Relaxed crystal structures

ScInO3 (P63/mmc), relaxed in r2SCAN:
{"group": "P6_3/mmc", "cell": {"a": 3.483, "c": 12.296}, "sites": [["Sc", "2a", 0, 0, 0], ["In", "2c", "1/3", "2/3", 0.25], ["O", "2b", 0, 0, 0.25], ["O", "4f", "1/3", "2/3", 0.0749]]}
